Relaxed structures: R-3c InF3(10-14) on P2/c MgWO4(110)

1 cell of InF3(10-14) on 1 of MgWO4(110), with [1-210] along [001]; the film is strained by −3.4% and −4.6% in the plane and +3.1% along its normal. The learned potential PET-MAD placed the film on the substrate, for up to three pairs of terminations. DFT then relaxed up to 6 Å on each side of the interface, with the rest of the substrate held and the rest of the film rigid, and the same atoms of each slab alone.

The interface (42 F, 14 In, 12 Mg, 48 O and 12 W atoms), relaxed in r2SCAN+rVV10:
128
Lattice="4.9077 0 0 -0.0356 7.3233 0 0 0 56" pbc="T T F"
O 0.696 4.562 6.558
O 2.887 3.343 7.796
W 1.377 4.323 8.091
O 2.064 6.041 8.447
O 0.525 2.422 8.499
Mg 1.477 0.68 8.657
O 3.265 1.077 9.311
O 4.712 4.629 9.275
W 3.843 2.811 9.593
Mg 3.684 6.301 9.685
O 2.331 3.688 10.198
O 0.55 7.303 10.311
O 4.561 2.617 11.24
O 2.819 6.275 11.459
Mg 1.321 3.545 11.94
W 1.272 7.258 11.962
O 2.065 1.538 12.148
O 0.365 5.347 12.204
O 4.671 0.247 12.999
O 2.998 4.041 13.037
Mg 3.752 2.055 13.213
W 3.734 5.661 13.259
O 2.182 6.636 13.769
O 0.544 2.985 13.906
O 4.47 5.57 14.892
O 2.833 1.92 15.029
W 1.28 2.894 15.539
Mg 1.262 6.501 15.585
O 0.379 0.985 15.799
O 2.016 4.515 15.762
O 4.636 3.209 16.593
O 2.963 7.003 16.631
Mg 3.716 5.017 16.807
W 3.734 1.3 16.853
O 2.182 2.275 17.364
O 0.509 5.948 17.5
O 4.47 1.209 18.486
O 2.797 4.882 18.623
W 1.245 5.857 19.134
Mg 1.262 2.14 19.179
O 2.016 0.154 19.356
O 0.343 3.948 19.393
O 2.963 2.642 20.225
O 4.6 6.172 20.188
Mg 3.716 0.657 20.402
W 3.699 4.263 20.447
O 2.146 5.237 20.958
O 0.509 1.587 21.095
O 4.434 4.172 22.08
O 2.797 0.521 22.217
W 1.245 1.496 22.728
Mg 1.227 5.102 22.774
O 1.981 3.117 22.95
O 0.308 6.91 22.988
O 4.606 1.81 23.783
O 2.931 5.607 23.826
Mg 3.677 3.614 24.012
W 3.666 7.224 24.046
O 2.153 0.875 24.554
O 0.476 4.552 24.7
O 4.398 7.135 25.678
O 2.757 3.481 25.845
W 1.206 4.451 26.328
Mg 1.237 0.73 26.384
O 1.936 6.069 26.547
O 0.311 2.534 26.574
O 2.912 1.231 27.444
O 4.581 4.759 27.388
Mg 3.647 6.565 27.592
W 3.689 2.829 27.66
F 0.407 0.182 28.246
O 2.145 3.842 28.203
O 4.491 2.719 29.223
F 2.778 6.407 29.272
F 2.128 1.786 30.21
In 1.265 3.672 30.161
F 0.251 5.457 30.163
In 1.177 7.292 30.223
F 2.695 4.257 31.548
F 4.664 0.6 31.554
F 0.25 3.188 31.887
F 2.184 6.804 31.934
In 3.662 0.071 33.296
F 2.76 1.913 33.289
In 3.726 3.733 33.278
F 4.61 5.585 33.282
F 0.325 2.842 34.408
F 2.131 6.49 34.422
F 4.532 0.345 35.177
F 2.858 4.017 35.171
F 2.159 1.422 36.201
In 1.237 3.249 36.204
F 0.314 5.075 36.208
In 1.22 6.91 36.205
F 4.518 2.485 37.233
F 2.847 6.144 37.233
F 2.062 3.56 38.099
F 0.389 7.232 38.093
F 2.788 0.967 39.13
In 3.694 2.801 39.127
F 4.597 4.636 39.123
In 3.675 6.464 39.126
F 0.413 2.035 40.155
F 2.048 5.7 40.155
F 2.862 3.123 41.016
F 4.5 6.774 41.021
F 2.163 0.528 42.045
In 1.241 2.355 42.049
In 1.224 6.016 42.049
F 0.318 4.181 42.052
F 4.522 1.591 43.078
F 2.852 5.25 43.077
F 2.04 2.732 43.944
F 0.38 6.354 43.935
F 2.793 0.096 44.872
In 3.662 1.945 44.926
F 4.61 3.751 44.958
In 3.678 5.584 44.983
F 0.368 1.128 45.95
F 2.139 4.813 46.118
F 4.643 5.798 46.839
F 2.927 2.336 46.863
F 2.488 7.138 47.516
In 1.281 1.447 47.755
In 1.354 5.398 48.013
F 0.592 3.302 48.179
F 0.454 7.322 48.952
F 2.567 4.831 49.42

The strained slab of R-3c InF3(10-14) alone (42 F and 14 In atoms), relaxed in r2SCAN+rVV10:
56
Lattice="4.9077 0 0 -0.0356 7.3233 0 0 0 33.6" pbc="T T F"
F 4.785 0.771 6.542
F 1.978 5.633 6.994
F 1.863 2.312 7.761
In 1.123 0.225 7.922
In 1.183 4.176 8.168
F 4.862 5.809 8.445
F 4.447 3.277 9.053
F 2.703 7.134 9.1
F 0.34 0.805 9.817
F 2.103 4.462 9.974
In 3.717 0.007 10.94
F 2.783 1.841 10.994
In 3.722 3.648 10.992
F 4.593 5.493 11.075
F 0.435 2.87 11.991
F 2.065 6.572 11.995
F 4.536 0.345 12.848
F 2.862 4.017 12.843
F 2.163 1.421 13.873
In 1.241 3.249 13.876
F 0.318 5.075 13.879
In 1.224 6.91 13.876
F 4.522 2.485 14.905
F 2.852 6.144 14.904
F 2.066 3.559 15.771
F 0.393 7.232 15.765
F 2.792 0.967 16.802
In 3.698 2.801 16.798
F 4.601 4.636 16.795
In 3.68 6.463 16.798
F 0.418 2.035 17.827
F 2.052 5.699 17.827
F 2.866 3.123 18.687
F 4.504 6.774 18.693
F 2.167 0.527 19.717
In 1.246 2.355 19.72
F 0.322 4.181 19.724
In 1.228 6.016 19.721
F 4.526 1.591 20.749
F 2.856 5.25 20.749
F 2.044 2.732 21.616
F 0.384 6.354 21.607
F 2.797 0.096 22.544
In 3.666 1.945 22.598
F 4.614 3.751 22.629
In 3.682 5.584 22.655
F 0.372 1.127 23.621
F 2.143 4.813 23.79
F 2.931 2.336 24.534
F 4.647 5.798 24.511
F 2.493 7.138 25.188
In 1.286 1.447 25.427
In 1.358 5.397 25.685
F 0.596 3.302 25.851
F 0.458 7.322 26.623
F 2.571 4.831 27.091

The interface (42 F, 14 In, 12 Mg, 48 O and 12 W atoms), relaxed in r2SCAN+rVV10:
128
Lattice="4.9077 0 0 -0.0356 7.3233 0 0 0 56" pbc="T T F"
O 3.62 5.766 6.937
O 4.141 1.623 7.024
Mg 3.893 3.64 7.596
W 3.621 0.046 7.744
O 1.949 0.399 8.134
O 0.702 4.314 8.236
O 2.916 3.335 9.339
O 4.423 7.082 9.307
W 1.337 4.274 9.881
Mg 1.281 0.541 10.004
O 2.045 5.898 10.141
O 0.424 2.377 10.173
O 4.675 4.605 10.922
O 3.01 1.111 11.008
W 3.785 2.708 11.228
Mg 3.738 6.408 11.17
O 2.236 3.671 11.719
O 0.565 0.013 11.891
O 4.506 2.607 12.864
O 2.833 6.281 13.001
W 1.28 7.255 13.511
Mg 1.298 3.538 13.557
O 2.052 1.552 13.734
O 0.379 5.346 13.771
O 4.671 0.247 14.566
O 2.998 4.041 14.603
Mg 3.752 2.055 14.78
W 3.734 5.661 14.825
O 2.182 6.636 15.336
O 0.544 2.985 15.473
O 4.47 5.57 16.458
O 2.833 1.92 16.595
W 1.28 2.894 17.106
Mg 1.262 6.501 17.151
O 2.016 4.515 17.328
O 0.379 0.985 17.365
O 4.636 3.209 18.16
O 2.963 7.003 18.197
W 3.734 1.3 18.419
Mg 3.716 5.017 18.374
O 2.182 2.275 18.93
O 0.509 5.948 19.067
O 4.47 1.209 20.053
O 2.797 4.882 20.189
Mg 1.262 2.14 20.746
W 1.245 5.857 20.7
O 2.016 0.154 20.922
O 0.343 3.948 20.96
O 2.963 2.642 21.791
O 4.6 6.172 21.754
Mg 3.716 0.657 21.968
W 3.699 4.263 22.014
O 2.146 5.237 22.524
O 0.509 1.587 22.661
O 4.447 4.176 23.64
O 2.779 0.517 23.794
W 1.234 1.473 24.295
Mg 1.24 5.121 24.345
O 1.97 3.094 24.528
O 0.293 6.909 24.576
O 4.597 1.8 25.375
O 2.936 5.596 25.392
Mg 3.722 3.619 25.507
W 3.644 7.224 25.656
O 2.123 0.852 26.157
O 0.515 4.53 26.304
O 2.867 3.497 27.308
O 4.361 7.099 27.268
W 1.368 4.246 27.833
Mg 1.13 0.653 27.984
O 1.917 5.986 28.275
O 0.529 2.645 28.359
F 2.661 1.078 29.058
F 4.703 4.852 29.103
F 0.017 0.522 29.793
In 3.914 2.564 29.827
F 2.431 4.055 29.829
In 3.407 6.342 29.766
F 1.935 6.732 31.102
F 0.344 3.207 31.209
F 2.885 1.979 31.605
F 4.34 5.755 31.599
F 0.301 0.765 32.883
In 1.324 2.531 32.88
F 2.106 4.432 32.913
In 1.044 6.181 32.865
F 4.549 3.29 33.942
F 2.718 6.952 33.934
F 2.023 2.178 34.766
F 0.35 5.85 34.772
F 4.567 1.12 35.803
In 3.644 2.946 35.799
F 2.722 4.774 35.796
In 3.626 6.609 35.8
F 2.034 0.052 36.828
F 0.363 3.71 36.828
F 2.819 2.636 37.694
F 4.457 6.287 37.688
F 0.284 1.559 38.718
In 1.188 3.394 38.722
F 2.093 5.229 38.725
In 1.17 7.055 38.721
F 4.468 4.16 39.75
F 2.833 0.496 39.75
F 2.019 3.072 40.611
F 0.345 6.744 40.616
In 3.657 0.179 41.644
F 4.563 2.014 41.647
In 3.64 3.84 41.644
F 2.718 5.668 41.64
F 2.029 0.946 42.672
F 0.359 4.604 42.673
F 2.841 3.463 43.539
F 4.465 7.165 43.53
In 1.219 4.25 44.522
F 2.088 6.099 44.467
In 1.204 0.612 44.578
F 0.272 2.444 44.553
F 4.514 5.068 45.544
F 2.743 1.382 45.713
F 0.239 0.398 46.434
F 1.954 3.859 46.458
F 2.357 6.381 47.111
In 3.6 4.748 47.35
In 3.527 0.798 47.608
F 4.29 2.893 47.774
F 4.392 6.197 48.547
F 2.314 1.364 49.015
